Relaxed structures: R-3m Pt2Te3(0001) on Fm-3m Ir(111)

4 cells of Pt2Te3(0001) on 9 of Ir(111), with [2-1-10] along [10-1]; the film is strained by +1.3% and +1.3% in the plane and −1.6% along its normal. The learned potential PET-MAD placed the film on the substrate, for up to three pairs of terminations. DFT then relaxed up to 6 Å on each side of the interface, with the rest of the substrate held and the rest of the film rigid, and the same atoms of each slab alone.

The interface (54 Ir, 16 Pt and 24 Te atoms), relaxed in r2SCAN+rVV10:
94
Lattice="8.1302 0 0 -4.0651 7.0409 0 0 0 40.96" pbc="T T F"
Ir 1.359 0.781 6.522
Ir 4.069 0.781 6.522
Ir 6.779 0.781 6.522
Ir 0.004 3.128 6.522
Ir 2.714 3.128 6.522
Ir 5.424 3.128 6.522
Ir -1.351 5.475 6.522
Ir 1.359 5.475 6.522
Ir 4.069 5.475 6.522
Ir 0.003 1.563 8.686
Ir 2.713 1.563 8.686
Ir 5.423 1.563 8.686
Ir -1.352 3.91 8.686
Ir 1.358 3.91 8.686
Ir 4.068 3.91 8.686
Ir -2.707 6.257 8.686
Ir 0.003 6.257 8.686
Ir 2.713 6.257 8.686
Ir 0 0 10.888
Ir 2.71 0 10.888
Ir 5.42 0 10.888
Ir -1.355 2.347 10.888
Ir 1.355 2.347 10.888
Ir 4.065 2.347 10.888
Ir -2.71 4.694 10.888
Ir 0 4.694 10.888
Ir 2.71 4.694 10.888
Ir 1.364 0.778 13.114
Ir 4.068 0.781 13.102
Ir 6.788 0.779 13.107
Ir 0.01 3.124 13.117
Ir 2.719 3.124 13.114
Ir 5.432 3.122 13.116
Ir -1.342 5.47 13.116
Ir 1.364 5.467 13.107
Ir 4.076 5.47 13.113
Ir 0.002 1.564 15.315
Ir 2.705 1.568 15.314
Ir 5.417 1.56 15.309
Ir -1.355 3.912 15.336
Ir 1.357 3.91 15.315
Ir 4.068 3.915 15.332
Ir -2.712 6.255 15.332
Ir 0.002 6.264 15.309
Ir 2.709 6.259 15.305
Ir 2.704 0 17.508
Ir 5.408 0.007 17.465
Ir 8.119 0.005 17.516
Ir 1.347 2.352 17.505
Ir 4.062 2.352 17.508
Ir 6.761 2.351 17.52
Ir -0.01 4.704 17.52
Ir 2.7 4.701 17.516
Ir 5.411 4.7 17.554
Te -0.671 1.179 19.842
Te 3.361 1.189 19.837
Te 1.354 4.686 19.841
Te 5.41 4.699 20.124
Pt 5.411 0.005 21.185
Pt 1.341 0.025 21.361
Pt -0.668 3.516 21.355
Pt 3.358 3.52 21.362
Te 5.403 2.278 22.628
Te -0.626 5.917 22.63
Te 1.34 2.355 22.683
Te 3.304 5.916 22.655
Te -0.591 1.125 25.314
Te 3.474 1.125 25.314
Te -2.624 4.645 25.314
Te 1.441 4.645 25.314
Pt -0.591 3.471 26.488
Pt 3.474 3.471 26.488
Pt -2.623 6.992 26.488
Pt 1.442 6.992 26.488
Pt 1.442 2.298 27.937
Pt 5.507 2.298 27.937
Pt -0.591 5.819 27.937
Pt 3.474 5.819 27.937
Te -0.591 1.125 29.111
Te 3.474 1.125 29.111
Te -2.624 4.645 29.111
Te 1.441 4.645 29.111
Te -0.595 3.46 31.783
Te 3.47 3.46 31.783
Te -2.627 6.98 31.783
Te 1.438 6.98 31.783
Pt 1.44 2.287 33.132
Pt 5.505 2.287 33.132
Pt -0.593 5.807 33.132
Pt 3.472 5.807 33.132
Te -0.594 1.113 34.498
Te 3.472 1.113 34.498
Te -2.626 4.633 34.498
Te 1.439 4.633 34.498

The strained slab of R-3m Pt2Te3(0001) alone (16 Pt and 24 Te atoms), relaxed in r2SCAN+rVV10:
40
Lattice="8.1302 0 0 -4.0651 7.0409 0 0 0 28" pbc="T T F"
Te 3.345 1.205 6.75
Te 7.41 1.205 6.75
Te 1.312 4.726 6.75
Te 5.377 4.726 6.75
Pt 1.314 0.03 8.101
Pt 5.38 0.03 8.101
Pt -0.718 3.55 8.101
Pt 3.347 3.55 8.101
Te 1.31 2.379 9.445
Te 5.375 2.379 9.445
Te -0.723 5.9 9.445
Te 3.343 5.9 9.445
Te -0.668 1.176 12.101
Te 3.397 1.176 12.101
Te -2.701 4.696 12.101
Te 1.364 4.696 12.101
Pt 1.364 0.002 13.275
Pt 5.429 0.002 13.275
Pt -0.668 3.522 13.275
Pt 3.397 3.522 13.275
Pt 1.364 2.349 14.724
Pt 5.429 2.349 14.724
Pt -0.668 5.87 14.724
Pt 3.397 5.87 14.724
Te -0.668 1.176 15.899
Te 3.397 1.176 15.899
Te -2.701 4.696 15.899
Te 1.364 4.696 15.899
Te -0.672 3.511 18.57
Te 3.393 3.511 18.57
Te -2.704 7.031 18.57
Te 1.361 7.031 18.57
Pt 1.363 2.337 19.92
Pt 5.428 2.337 19.92
Pt -0.67 5.858 19.92
Pt 3.395 5.858 19.92
Te -0.671 1.164 21.286
Te 3.394 1.164 21.286
Te -2.703 4.684 21.286
Te 1.362 4.684 21.286
